Relaxed structures from a DFT study of interstitial Ni at the Frank partial of interstitial type in Si (Fd-3m)

They can include metastable forms and reference structures, such as a clean host or a free molecule. Learned potentials proposed many of the starting structures, and made any amorphous part.

The defect in the dipole's cell (NiSi624), relaxed in r2SCAN:
625
Lattice="20.0514 -20.3168 -0.0005 20.2121 20.3168 -0.0013 0 0 15.3992" pbc="T T T"
Si 25.355 -12.416 0.016
Si 25.369 -10.077 0.046
Si 18.644 -9.768 0.022
Si 14.142 -9.127 0.014
Si 20.89 -9.036 0.035
Si 14.149 -6.744 0.048
Si 30.124 4.381 0.012
Si 25.586 6.8 0.049
Si 18.805 9.018 0.034
Si 25.591 9.195 0.008
Si 21.052 9.771 0.018
Si 14.323 10.05 0.048
Si 14.326 12.396 0.012
Si 27.655 -9.562 0.083
Si 27.648 -7.19 0.087
Si 20.908 -6.69 0.068
Si 29.911 -6.61 0.088
Si 23.183 -6.033 0.078
Si 16.385 -5.885 0.066
Si 29.895 -4.229 0.117
Si 23.208 -3.671 0.105
Si 16.398 -3.509 0.112
Si 25.49 -3.037 0.12
Si 11.805 -2.804 0.122
Si 18.68 -2.737 0.115
Si 21.075 2.745 0.117
Si 28.108 3.142 0.139
Si 23.361 3.523 0.11
Si 16.471 3.599 0.13
Si 23.357 5.909 0.063
Si 16.509 5.975 0.09
Si 9.783 6.545 0.121
Si 18.789 6.666 0.072
Si 12.049 7.126 0.106
Si 12.042 9.505 0.084
Si 25.448 -0.624 0.203
Si 18.743 -0.366 0.18
Si 21.028 0.372 0.175
Si 14.181 2.889 0.159
Si 9.763 4.151 0.171
Si 14.188 0.471 0.273
Si 27.769 -0.729 0.371
Si 11.921 -0.294 0.427
Si 29.263 1.135 0.722
Si 8.284 -1.332 1.474
Si 5.995 -1.132 1.603
Si 33.479 1.172 1.626
Si 33.539 -1.085 1.741
Si 5.939 1.127 1.659
Si 3.825 1.951 1.748
Si 22.053 18.351 1.742
Si 19.707 -19.148 1.763
Si 6.378 -4.751 1.848
Si 8.499 -3.623 1.847
Si 35.687 -1.911 1.77
Si 37.769 1.98 1.75
Si 22.113 16.011 1.841
Si 19.902 19.159 1.765
Si 24.115 -16.069 1.876
Si 17.554 -15.994 1.857
Si 19.751 -15.207 1.867
Si 26.444 -13.266 1.94
Si 13.115 -13.123 1.905
Si 19.753 -12.876 1.906
Si 15.295 -12.188 1.912
Si 21.989 -12.155 1.921
Si 15.292 -9.838 1.94
Si 10.819 -9.539 1.909
Si 10.859 -7.166 1.899
Si 33.294 -4.727 1.878
Si 35.583 -4.228 1.865
Si 31.215 1.583 1.944
Si 6.362 4.728 1.9
Si 33.375 4.884 1.902
Si 28.858 7.272 1.921
Si 22.206 9.031 1.945
Si 28.89 9.642 1.912
Si 24.43 9.9 1.93
Si 17.698 12.154 1.915
Si 24.43 12.258 1.892
Si 19.932 12.885 1.898
Si 26.611 13.242 1.875
Si 13.233 13.258 1.931
Si 19.918 15.218 1.857
Si 28.743 -10.466 2.014
Si 22.012 -9.821 1.957
Si 24.289 -9.203 1.974
Si 17.519 -9.002 1.953
Si 30.989 -7.52 2.008
Si 24.316 -6.842 2
Si 17.533 -6.643 1.988
Si 26.6 -6.241 2.015
Si 12.987 -6.014 1.977
Si 19.796 -5.88 1.999
Si 26.675 -3.846 2.029
Si 12.976 -3.582 2.037
Si 19.834 -3.515 2.035
Si 28.916 -3.034 2.009
Si 22.128 -2.799 2.042
Si 15.241 -2.731 2.045
Si 24.554 2.739 2.02
Si 19.915 3.525 2.036
Si 31.239 3.886 2.01
Si 19.937 5.89 1.998
Si 26.741 6.09 1.99
Si 13.118 6.196 2.035
Si 22.2 6.667 1.982
Si 15.398 6.82 2.011
Si 8.698 7.475 2.031
Si 15.413 9.184 1.975
Si 17.687 9.817 1.955
Si 10.957 10.421 2.011
Si 22.197 -0.417 2.099
Si 24.496 0.327 2.136
Si 17.597 0.42 2.111
Si 17.622 2.796 2.056
Si 10.8 3.147 2.131
Si 26.805 3.662 2.059
Si 13.081 3.79 2.074
Si 15.324 -0.339 2.169
Ni 28.904 -0.678 2.269
Si 10.876 0.714 2.428
Si 8.817 -0.066 3.337
Si 5.01 -1.919 3.549
Si 34.578 1.955 3.542
Si 30.661 0.054 3.62
Si 7.14 1.594 3.579
Si 20.73 -18.345 3.69
Si 32.414 -1.578 3.711
Si 2.851 -1.158 3.655
Si 36.773 -1.137 3.669
Si 2.818 1.154 3.67
Si 36.74 1.179 3.655
Si 18.869 18.359 3.683
Si 20.827 -16.005 3.786
Si 23.045 -15.271 3.803
Si 16.486 -15.218 3.797
Si 23.08 -12.959 3.842
Si 16.443 -12.894 3.83
Si 18.655 -12.093 3.838
Si 11.965 -10.184 3.841
Si 7.57 -7.67 3.81
Si 9.709 -6.516 3.814
Si 5.17 -4.206 3.763
Si 9.725 -4.13 3.796
Si 32.22 -3.886 3.814
Si 7.447 3.875 3.821
Si 34.534 4.247 3.805
Si 32.141 7.779 3.833
Si 27.743 10.288 3.838
Si 21.048 12.113 3.826
Si 23.259 12.927 3.813
Si 16.603 12.962 3.832
Si 23.214 15.249 3.771
Si 16.618 15.28 3.787
Si 18.835 16.014 3.775
Si 25.36 -12.407 3.865
Si 25.378 -10.066 3.896
Si 18.662 -9.751 3.873
Si 27.663 -9.544 3.935
Si 14.13 -9.137 3.868
Si 20.911 -9.009 3.885
Si 27.659 -7.166 3.941
Si 14.144 -6.75 3.9
Si 20.942 -6.656 3.917
Si 29.911 -6.553 3.933
Si 23.225 -5.974 3.926
Si 16.382 -5.888 3.917
Si 29.9 -4.146 3.916
Si 23.374 3.521 3.941
Si 29.964 4.33 3.899
Si 23.357 5.909 3.908
Si 16.51 5.975 3.938
Si 18.79 6.666 3.919
Si 29.985 6.683 3.871
Si 25.579 6.819 3.906
Si 18.805 9.018 3.881
Si 25.587 9.208 3.864
Si 12.042 9.507 3.932
Si 21.053 9.77 3.865
Si 14.323 10.051 3.895
Si 14.327 12.397 3.856
Si 23.29 -3.594 3.955
Si 16.398 -3.51 3.962
Si 25.594 -2.912 3.95
Si 11.804 -2.803 3.972
Si 18.681 -2.736 3.963
Si 25.771 -0.496 4.005
Si 18.75 -0.366 4.023
Si 21.04 0.372 4.009
Si 21.085 2.746 3.957
Si 14.182 2.888 4.006
Si 27.981 2.895 4.002
Si 16.471 3.599 3.977
Si 9.763 4.151 4.021
Si 9.784 6.545 3.971
Si 12.049 7.127 3.956
Si 14.186 0.47 4.12
Si 28.144 0.366 4.177
Si 11.92 -0.294 4.276
Si 8.278 -1.331 5.326
Si 5.989 -1.132 5.453
Si 5.933 1.127 5.508
Si 33.674 1.165 5.488
Si 31.392 1.391 5.454
Si 19.707 -19.147 5.606
Si 35.81 -1.946 5.61
Si 33.706 -1.098 5.573
Si 3.82 1.951 5.597
Si 37.77 1.982 5.59
Si 22.048 18.353 5.586
Si 19.894 19.158 5.606
Si 24.116 -16.069 5.724
Si 17.569 -15.992 5.712
Si 19.762 -15.204 5.72
Si 13.096 -13.177 5.746
Si 6.375 -4.748 5.7
Si 33.314 -4.74 5.737
Si 35.607 -4.248 5.716
Si 8.497 -3.621 5.698
Si 31.204 3.702 5.749
Si 6.362 4.729 5.748
Si 33.324 4.815 5.729
Si 24.427 12.261 5.746
Si 19.933 12.884 5.746
Si 26.607 13.246 5.729
Si 19.92 15.217 5.703
Si 22.113 16.012 5.688
Si 26.445 -13.264 5.789
Si 19.761 -12.872 5.757
Si 15.279 -12.212 5.757
Si 21.996 -12.149 5.771
Si 15.286 -9.856 5.787
Si 22.02 -9.813 5.806
Si 10.814 -9.536 5.764
Si 24.296 -9.191 5.822
Si 17.515 -9.008 5.8
Si 30.995 -7.503 5.844
Si 10.858 -7.164 5.752
Si 24.322 -6.826 5.85
Si 17.534 -6.646 5.835
Si 12.984 -6.014 5.828
Si 19.8 -5.877 5.844
Si 19.936 5.89 5.846
Si 26.734 6.083 5.837
Si 22.199 6.665 5.83
Si 28.83 7.292 5.794
Si 22.204 9.03 5.794
Si 15.415 9.183 5.822
Si 28.882 9.656 5.776
Si 17.689 9.816 5.802
Si 24.425 9.905 5.785
Si 17.699 12.154 5.76
Si 13.246 13.25 5.783
Si 28.746 -10.462 5.862
Si 26.603 -6.214 5.865
Si 26.652 -3.803 5.888
Si 12.974 -3.582 5.887
Si 19.842 -3.512 5.878
Si 28.923 -3.139 5.915
Si 22.14 -2.789 5.879
Si 15.239 -2.731 5.893
Si 22.231 -0.412 5.911
Si 24.547 0.339 5.919
Si 24.526 2.745 5.878
Si 17.624 2.796 5.901
Si 19.918 3.524 5.879
Si 26.764 3.644 5.896
Si 13.083 3.787 5.922
Si 13.12 6.19 5.881
Si 15.4 6.819 5.859
Si 8.7 7.478 5.881
Si 10.958 10.431 5.854
Si 15.323 -0.339 6.015
Si 17.596 0.42 5.951
Si 10.8 3.146 5.98
Si 28.846 -0.685 6.282
Si 10.874 0.712 6.278
Si 8.813 -0.064 7.188
Si 30.859 0.083 7.277
Si 5.002 -1.916 7.4
Si 7.133 1.594 7.429
Si 34.647 1.954 7.435
Si 20.722 -18.347 7.541
Si 32.531 -1.578 7.504
Si 2.84 -1.158 7.506
Si 36.81 -1.141 7.536
Si 2.811 1.153 7.52
Si 36.793 1.173 7.522
Si 18.897 18.354 7.546
Si 20.832 -16.006 7.638
Si 16.475 -15.219 7.64
Si 5.166 -4.202 7.615
Si 9.723 -4.129 7.647
Si 34.52 4.246 7.639
Si 16.632 15.269 7.643
Si 23.211 15.252 7.622
Si 18.846 16.01 7.627
Si 23.049 -15.272 7.653
Si 23.082 -12.959 7.692
Si 16.441 -12.897 7.675
Si 25.361 -12.406 7.713
Si 18.653 -12.096 7.684
Si 11.963 -10.207 7.684
Si 25.378 -10.064 7.744
Si 18.658 -9.755 7.72
Si 14.126 -9.149 7.714
Si 20.907 -9.012 7.733
Si 7.565 -7.665 7.666
Si 14.143 -6.758 7.747
Si 9.706 -6.515 7.665
Si 32.247 -3.875 7.661
Si 7.446 3.873 7.67
Si 29.975 4.205 7.686
Si 29.995 6.596 7.683
Si 32.132 7.748 7.67
Si 18.805 9.018 7.731
Si 25.583 9.2 7.716
Si 21.053 9.768 7.716
Si 14.327 10.044 7.745
Si 27.733 10.294 7.696
Si 21.046 12.112 7.676
Si 14.335 12.389 7.707
Si 23.255 12.931 7.664
Si 16.611 12.954 7.685
Si 27.664 -9.541 7.781
Si 27.661 -7.16 7.785
Si 20.933 -6.662 7.766
Si 29.923 -6.575 7.784
Si 23.212 -5.979 7.776
Si 16.38 -5.892 7.763
Si 29.936 -4.173 7.806
Si 23.262 -3.603 7.807
Si 16.397 -3.513 7.807
Si 25.549 -2.898 7.82
Si 11.803 -2.803 7.822
Si 18.68 -2.738 7.805
Si 21.043 0.371 7.832
Si 21.071 2.745 7.809
Si 27.916 2.843 7.833
Si 23.35 3.521 7.798
Si 16.476 3.598 7.826
Si 23.349 5.907 7.761
Si 16.511 5.974 7.788
Si 9.784 6.542 7.819
Si 18.791 6.664 7.769
Si 25.574 6.804 7.757
Si 12.051 7.119 7.799
Si 12.047 9.496 7.768
Si 25.551 -0.472 7.933
Si 18.753 -0.367 7.856
Si 14.184 2.888 7.856
Si 9.762 4.149 7.87
Si 14.188 0.47 7.969
Si 11.921 -0.294 8.125
Si 27.795 0.313 8.115
Si 8.273 -1.329 9.175
Si 31.384 1.38 9.209
Si 5.983 -1.131 9.304
Si 33.667 1.158 9.339
Si 33.717 -1.105 9.435
Si 5.927 1.128 9.361
Si 3.811 1.948 9.45
Si 22.051 18.353 9.448
Si 19.718 -19.149 9.471
Si 8.495 -3.619 9.548
Si 35.821 -1.947 9.469
Si 37.785 1.98 9.465
Si 22.114 16.012 9.543
Si 19.899 19.157 9.474
Si 24.113 -16.072 9.576
Si 17.563 -15.994 9.556
Si 19.757 -15.207 9.566
Si 26.443 -13.269 9.637
Si 13.091 -13.186 9.588
Si 19.758 -12.876 9.604
Si 15.274 -12.219 9.602
Si 21.992 -12.154 9.619
Si 15.28 -9.863 9.634
Si 10.814 -9.55 9.606
Si 17.509 -9.015 9.647
Si 10.859 -7.174 9.596
Si 6.372 -4.744 9.552
Si 33.327 -4.743 9.584
Si 35.617 -4.251 9.566
Si 31.202 3.678 9.579
Si 6.36 4.725 9.598
Si 33.318 4.805 9.569
Si 28.846 7.241 9.615
Si 22.202 9.029 9.647
Si 28.89 9.62 9.608
Si 24.423 9.905 9.633
Si 17.701 12.151 9.616
Si 24.424 12.262 9.594
Si 19.934 12.883 9.599
Si 13.252 13.244 9.63
Si 26.603 13.252 9.581
Si 19.922 15.215 9.559
Si 28.745 -10.471 9.706
Si 22.013 -9.82 9.654
Si 24.289 -9.201 9.67
Si 31.01 -7.553 9.675
Si 24.31 -6.839 9.697
Si 17.525 -6.654 9.683
Si 26.591 -6.233 9.711
Si 12.985 -6.019 9.675
Si 19.786 -5.887 9.693
Si 26.627 -3.826 9.732
Si 12.975 -3.585 9.734
Si 19.82 -3.524 9.728
Si 22.107 -2.801 9.733
Si 15.24 -2.733 9.74
Si 24.492 2.739 9.74
Si 19.918 3.523 9.737
Si 26.749 3.608 9.75
Si 19.935 5.889 9.699
Si 26.734 6.056 9.684
Si 13.12 6.193 9.732
Si 22.199 6.662 9.686
Si 15.4 6.817 9.71
Si 8.697 7.471 9.727
Si 15.416 9.18 9.674
Si 17.689 9.814 9.655
Si 10.965 10.398 9.692
Si 28.904 -3.187 9.765
Si 22.128 -0.422 9.785
Si 24.381 0.338 9.813
Si 17.603 0.419 9.796
Si 17.624 2.795 9.755
Si 10.8 3.146 9.829
Si 13.083 3.789 9.771
Si 15.328 -0.34 9.861
Si 28.813 -0.735 10.081
Si 10.877 0.712 10.126
Si 8.816 -0.064 11.035
Si 30.828 0.098 11.036
Si 5.002 -1.914 11.255
Si 32.481 -1.583 11.335
Si 7.137 1.595 11.277
Si 34.616 1.949 11.296
Si 20.719 -18.349 11.408
Si 2.841 -1.157 11.366
Si 36.791 -1.143 11.406
Si 2.81 1.154 11.381
Si 36.768 1.171 11.38
Si 18.883 18.356 11.41
Si 20.821 -16.009 11.49
Si 23.041 -15.278 11.503
Si 16.474 -15.222 11.485
Si 23.073 -12.967 11.541
Si 16.437 -12.9 11.521
Si 18.648 -12.102 11.532
Si 11.962 -10.208 11.53
Si 9.709 -6.518 11.509
Si 5.166 -4.201 11.468
Si 9.726 -4.131 11.493
Si 32.238 -3.89 11.498
Si 7.446 3.875 11.52
Si 29.981 4.188 11.526
Si 34.52 4.245 11.481
Si 30.001 6.585 11.524
Si 32.133 7.746 11.513
Si 27.743 10.28 11.529
Si 21.046 12.113 11.529
Si 27.783 12.641 11.504
Si 23.255 12.93 11.516
Si 16.609 12.955 11.539
Si 16.629 15.271 11.499
Si 23.212 15.251 11.475
Si 18.843 16.011 11.481
Si 25.354 -12.419 11.562
Si 25.367 -10.081 11.591
Si 18.651 -9.762 11.568
Si 27.654 -9.566 11.627
Si 14.125 -9.151 11.561
Si 20.898 -9.024 11.581
Si 27.647 -7.194 11.627
Si 14.14 -6.76 11.596
Si 20.918 -6.675 11.613
Si 29.926 -6.667 11.602
Si 23.195 -6.003 11.624
Si 16.376 -5.895 11.613
Si 29.945 -4.308 11.588
Si 23.354 5.907 11.619
Si 16.51 5.974 11.639
Si 18.789 6.664 11.621
Si 25.581 6.806 11.601
Si 18.804 9.018 11.585
Si 25.587 9.199 11.559
Si 12.045 9.5 11.627
Si 21.051 9.77 11.568
Si 14.326 10.044 11.596
Si 14.333 12.388 11.56
Si 23.232 -3.628 11.653
Si 16.391 -3.516 11.659
Si 25.516 -2.948 11.665
Si 11.806 -2.804 11.67
Si 18.67 -2.741 11.659
Si 25.474 -0.524 11.748
Si 18.726 -0.369 11.723
Si 21.001 0.37 11.713
Si 21.072 2.744 11.672
Si 27.924 2.8 11.677
Si 14.183 2.889 11.706
Si 23.362 3.52 11.674
Si 16.473 3.597 11.678
Si 9.763 4.149 11.72
Si 9.784 6.543 11.669
Si 12.05 7.122 11.653
Si 14.193 0.47 11.818
Si 27.702 0.223 11.896
Si 11.925 -0.294 11.973
Si 8.282 -1.331 13.023
Si 31.312 1.387 13.012
Si 5.994 -1.131 13.153
Si 5.938 1.128 13.21
Si 33.599 1.157 13.184
Si 19.693 -19.148 13.331
Si 35.758 -1.936 13.328
Si 33.635 -1.105 13.295
Si 3.824 1.95 13.3
Si 37.75 1.976 13.328
Si 22.043 18.354 13.304
Si 19.888 19.158 13.334
Si 24.114 -16.069 13.425
Si 17.548 -15.998 13.41
Si 19.745 -15.215 13.419
Si 13.095 -13.176 13.432
Si 15.277 -12.216 13.449
Si 10.859 -7.169 13.443
Si 6.377 -4.751 13.398
Si 33.311 -4.742 13.433
Si 35.601 -4.245 13.417
Si 8.499 -3.622 13.396
Si 31.212 3.693 13.432
Si 6.36 4.727 13.448
Si 33.325 4.813 13.409
Si 24.429 12.258 13.443
Si 26.61 13.242 13.424
Si 19.918 15.218 13.412
Si 22.111 16.013 13.394
Si 26.442 -13.268 13.488
Si 19.745 -12.886 13.455
Si 21.979 -12.17 13.469
Si 15.282 -9.859 13.483
Si 21.995 -9.841 13.504
Si 10.818 -9.543 13.452
Si 24.268 -9.235 13.519
Si 17.509 -9.015 13.497
Si 30.998 -7.535 13.55
Si 24.276 -6.884 13.544
Si 17.524 -6.654 13.534
Si 12.986 -6.016 13.524
Si 19.786 -5.891 13.544
Si 28.875 -3.444 13.511
Si 26.748 6.069 13.525
Si 22.198 6.667 13.536
Si 28.864 7.252 13.459
Si 22.204 9.031 13.496
Si 15.414 9.183 13.526
Si 28.893 9.628 13.451
Si 17.687 9.817 13.507
Si 24.428 9.9 13.481
Si 17.698 12.155 13.47
Si 19.931 12.885 13.451
Si 13.242 13.246 13.48
Si 28.743 -10.47 13.56
Si 26.552 -6.305 13.557
Si 26.575 -3.928 13.564
Si 12.975 -3.583 13.585
Si 19.818 -3.526 13.58
Si 22.105 -2.809 13.586
Si 15.24 -2.732 13.593
Si 22.137 -0.426 13.644
Si 24.536 2.727 13.609
Si 17.619 2.795 13.607
Si 19.912 3.525 13.59
Si 26.804 3.63 13.589
Si 13.083 3.789 13.623
Si 19.935 5.89 13.55
Si 13.118 6.194 13.584
Si 15.399 6.819 13.561
Si 8.697 7.472 13.579
Si 10.959 10.41 13.555
Si 28.712 -1.108 13.657
Si 15.322 -0.339 13.719
Si 24.407 0.313 13.664
Si 17.594 0.42 13.662
Si 10.8 3.147 13.68
Si 10.88 0.713 13.976
Si 30.563 -0.105 14.595
Si 8.82 -0.066 14.885
Si 5.012 -1.919 15.1
Si 7.143 1.595 15.128
Si 34.537 1.953 15.148
Si 20.731 -18.347 15.247
Si 32.366 -1.571 15.191
Si 2.854 -1.158 15.21
Si 2.819 1.153 15.224
Si 36.708 1.176 15.239
Si 20.824 -16.007 15.338
Si 16.457 -15.225 15.34
Si 5.17 -4.205 15.314
Si 9.726 -4.133 15.344
Si 32.2 -3.888 15.338
Si 36.752 -1.138 15.258
Si 34.493 4.25 15.342
Si 23.214 15.249 15.322
Si 18.833 16.015 15.331
Si 18.853 18.361 15.262
Si 23.043 -15.275 15.353
Si 23.074 -12.964 15.392
Si 16.427 -12.902 15.375
Si 18.64 -12.107 15.385
Si 11.982 -10.163 15.381
Si 9.71 -6.52 15.36
Si 7.447 3.875 15.37
Si 30.065 6.714 15.386
Si 32.185 7.812 15.368
Si 27.746 10.278 15.378
Si 21.048 12.113 15.378
Si 27.785 12.64 15.353
Si 23.258 12.928 15.363
Si 16.601 12.963 15.39
Si 16.618 15.281 15.351
